Relaxed crystal structures

Ni4Pt (Imma), relaxed in r2SCAN:
{"group": "Imma", "cell": {"a": 3.865, "b": 5.01, "c": 12.053}, "sites": [["Ni", "4a", 0, 0, 0], ["Ni", "4e", 0, 0.25, 0.3895], ["Ni", "8h", 0, 0.0092, 0.1974], ["Pt", "4e", 0, 0.25, 0.6031]]}

UPt4 (Imma), relaxed in r2SCAN:
{"group": "Imma", "cell": {"a": 4.237, "b": 5.845, "c": 14.171}, "sites": [["U", "4e", 0, 0.25, 0.3873], ["Pt", "4a", 0, 0, 0], ["Pt", "4e", 0, 0.25, 0.5988], ["Pt", "8h", 0, 0.0174, 0.8075]]}

PuAl4 (Imma), relaxed in r2SCAN:
{"group": "Imma", "cell": {"a": 4.385, "b": 6.245, "c": 13.735}, "sites": [["Pu", "4e", 0, 0.25, 0.3882], ["Al", "4a", 0, 0, 0], ["Al", "4e", 0, 0.25, 0.6136], ["Al", "8h", 0, 0.0293, 0.8019]]}

NpAl4 (Imma), relaxed in r2SCAN:
{"group": "Imma", "cell": {"a": 4.4, "b": 6.276, "c": 13.759}, "sites": [["Np", "4e", 0, 0.25, 0.3882], ["Al", "4a", 0, 0, 0], ["Al", "4e", 0, 0.25, 0.6136], ["Al", "8h", 0, 0.0332, 0.8017]]}

NpGa4 (Imma), relaxed in r2SCAN:
{"group": "Imma", "cell": {"a": 4.346, "b": 6.338, "c": 13.749}, "sites": [["Np", "4e", 0, 0.25, 0.3877], ["Ga", "4a", 0, 0, 0], ["Ga", "4e", 0, 0.25, 0.6084], ["Ga", "8h", 0, 0.0382, 0.8021]]}

GdGa4 (Imma), relaxed in r2SCAN:
{"group": "Imma", "cell": {"a": 4.38, "b": 6.355, "c": 13.59}, "sites": [["Gd", "4e", 0, 0.25, 0.3849], ["Ga", "4a", 0, 0, 0], ["Ga", "4e", 0, 0.25, 0.6065], ["Ga", "8h", 0, 0.0425, 0.8023]]}

PrGa4 (Imma), relaxed in r2SCAN:
{"group": "Imma", "cell": {"a": 4.494, "b": 6.537, "c": 13.625}, "sites": [["Pr", "4e", 0, 0.25, 0.3839], ["Ga", "4a", 0, 0, 0], ["Ga", "4e", 0, 0.25, 0.6104], ["Ga", "8h", 0, 0.0516, 0.8018]]}

CeGa4 (Imma), relaxed in r2SCAN:
{"group": "Imma", "cell": {"a": 4.384, "b": 6.514, "c": 13.818}, "sites": [["Ce", "4e", 0, 0.25, 0.3854], ["Ga", "4a", 0, 0, 0], ["Ga", "4e", 0, 0.25, 0.6096], ["Ga", "8h", 0, 0.0464, 0.8025]]}

PuIn4 (Imma), relaxed in r2SCAN:
{"group": "Imma", "cell": {"a": 4.872, "b": 6.677, "c": 15.588}, "sites": [["Pu", "4e", 0, 0.25, 0.3928], ["In", "4a", 0, 0, 0], ["In", "4e", 0, 0.25, 0.604], ["In", "8h", 0, 0.0111, 0.802]]}
